Relaxed structures: TiPt2Al

Films of TiPt2Al with (110) faces were cut to different thicknesses. Each has the bulk's composition, and bare surfaces. The in-plane lattice was held at the bulk's, and all atoms relaxed.

The (110) surface of TiPt2Al (P4/mmm), 4.0 Å film, relaxed in r2SCAN:
8
Lattice="7.2513 0 0 0 4.0356 0 0 0 15.0009" pbc="T T F"
Al 3.626 0 6.386
Ti 0 0 6.578
Pt 1.966 2.018 6.569
Pt 5.286 2.018 6.569
Pt 1.966 0 8.432
Pt 5.286 0 8.432
Ti 0 2.018 8.422
Al 3.626 2.018 8.615

The (110) surface of TiPt2Al (P4/mmm), 4.0 Å film, relaxed in PBEsol:
8
Lattice="7.2751 0 0 0 4.0019 0 0 0 15.0009" pbc="T T F"
Al 3.638 0 6.375
Ti 0 0 6.589
Pt 1.962 2.001 6.577
Pt 5.314 2.001 6.577
Pt 1.962 0 8.424
Pt 5.314 0 8.424
Ti 0 2.001 8.412
Al 3.638 2.001 8.626

The (110) surface of TiPt2Al (P4/mmm), 6.0 Å film, relaxed in r2SCAN:
12
Lattice="7.2513 0 0 0 4.0356 0 0 0 17.0018" pbc="T T F"
Al 3.626 0 6.315
Ti 0 0 6.377
Pt 1.978 2.018 6.584
Pt 5.273 2.018 6.584
Pt 1.742 0 8.501
Pt 5.51 0 8.501
Ti 0 2.018 8.501
Al 3.626 2.018 8.501
Pt 1.978 2.018 10.418
Pt 5.273 2.018 10.418
Ti 0 0 10.625
Al 3.626 0 10.687

The (110) surface of TiPt2Al (P4/mmm), 6.0 Å film, relaxed in PBEsol:
12
Lattice="7.2751 0 0 0 4.0019 0 0 0 17.0018" pbc="T T F"
Al 3.638 0 6.283
Ti 0 0 6.502
Pt 1.995 2.001 6.591
Pt 5.28 2.001 6.591
Pt 1.831 0 8.501
Pt 5.445 0 8.501
Ti 0 2.001 8.501
Al 3.638 2.001 8.501
Pt 1.995 2.001 10.411
Pt 5.28 2.001 10.411
Ti 0 0 10.5
Al 3.638 0 10.718

The (110) surface of TiPt2Al (P4/mmm), 8.0 Å film, relaxed in r2SCAN:
16
Lattice="7.2513 0 0 0 4.0356 0 0 0 19.0027" pbc="T T F"
Al 3.626 0 6.258
Ti 0 0 6.394
Pt 1.987 2.018 6.571
Pt 5.265 2.018 6.571
Ti 0 2.018 8.416
Pt 1.875 0 8.508
Pt 5.376 0 8.508
Al 3.626 2.018 8.476
Al 3.626 0 10.527
Pt 1.875 2.018 10.494
Pt 5.376 2.018 10.494
Ti 0 0 10.587
Pt 1.987 0 12.431
Pt 5.265 0 12.431
Ti 0 2.018 12.609
Al 3.626 2.018 12.745

The (110) surface of TiPt2Al (P4/mmm), 8.0 Å film, relaxed in PBEsol:
16
Lattice="7.2751 0 0 0 4.0019 0 0 0 19.0027" pbc="T T F"
Al 3.638 0 6.257
Ti 0 0 6.456
Pt 1.99 2.001 6.593
Pt 5.285 2.001 6.593
Ti 0 2.001 8.441
Pt 1.872 0 8.512
Pt 5.403 0 8.512
Al 3.638 2.001 8.483
Al 3.638 0 10.519
Pt 1.872 2.001 10.491
Pt 5.403 2.001 10.491
Ti 0 0 10.562
Pt 1.99 0 12.41
Pt 5.285 0 12.41
Ti 0 2.001 12.547
Al 3.638 2.001 12.745
